Computed properties of YVN2 (P63/mmc)

YVN2 was derived from YNbN2 (P63/mmc; itself a constructed crystal) by replacing Nb by V.

Method
Our DFT code relaxed the cell in r2SCAN, with our DFT code's soft PAW datasets, plane waves to 500 eV, Gaussian smearing of 0.1 eV. A copy was also relaxed with the hybrid HSE06 (our DFT code) and PBEsol (our DFT code).

Computing times, on virtual CPUs of a shared AMD EPYC server
Method | k-points | One run
r2SCAN (our DFT code) | 13×13×3 | 27 s on 1 CPU
r2SCAN (VASP) | 13×13×3 | not given
PBEsol (our DFT code) | 13×13×3 | 14 s on 1 CPU
MS-B86bl (VASP) | 13×13×3 | not given
HSE06 (our DFT code) | 12×12×3 | 36 s on 4 CPUs
PBEsol+DMFT (w2dynamics) | 18×18×6 | not given
One run is the wall time to compute the 8-atom cell from scratch, at fixed geometry with those k-points, plus any analysis of its bands, orbitals and charges, which differs between methods. DMFT's k-points and times are for primitive cells, which can have fewer atoms, and one run covers its bands and all the iterations of its loop.

Properties
Property | Method and value
Band gap (eV) | r2SCAN gives 0.04, HSE06 gives 0.24, PBEsol gives 0.00
Formation energy (eV/atom) | r2SCAN gives −1.380, HSE06 gives −1.271, PBEsol gives −1.371
Volume per atom (Å³) | r2SCAN gives 11.11, HSE06 gives 10.89, PBEsol gives 10.83
Bulk modulus (GPa) | HSE06 gives 239, PBEsol gives 236
Shear modulus (GPa) | HSE06 gives 156, PBEsol gives 153
Debye temperature from elasticity (K) | HSE06 gives 734, PBEsol gives 727

r2SCAN+SOC in our DFT code has no result, as its electronic state failed the program's own checks. Dynamical mean-field theory (PBEsol+DMFT in w2dynamics; U = 5.8 eV and J = 0.64 eV on V d; a static U of 6 eV on N p) describes the paramagnet at 600 K. Such results depend on U and J, and some true Mott insulators stay metals. The paramagnet is a semimetal, or has a gap too narrow to survive at this temperature. It has no large unscreened d moment.

Stability
At 0 K, r2SCAN finds no imaginary vibration at the zone centre.

Structure
data_YVN2
_symmetry_space_group_name_H-M 'P63/mmc'
_symmetry_Int_Tables_number 194
_cell_length_a 3.095
_cell_length_b 3.095
_cell_length_c 10.708
_cell_angle_alpha 90
_cell_angle_beta 90
_cell_angle_gamma 120
loop_
_atom_site_label
_atom_site_fract_x
_atom_site_fract_y
_atom_site_fract_z
N1 0.6667 0.3333 0.1384
Y1 0 0 0
V1 0.3333 0.6667 0.25

Y has 6 N at 2.32 Å; V has 6 N at 2.15 Å.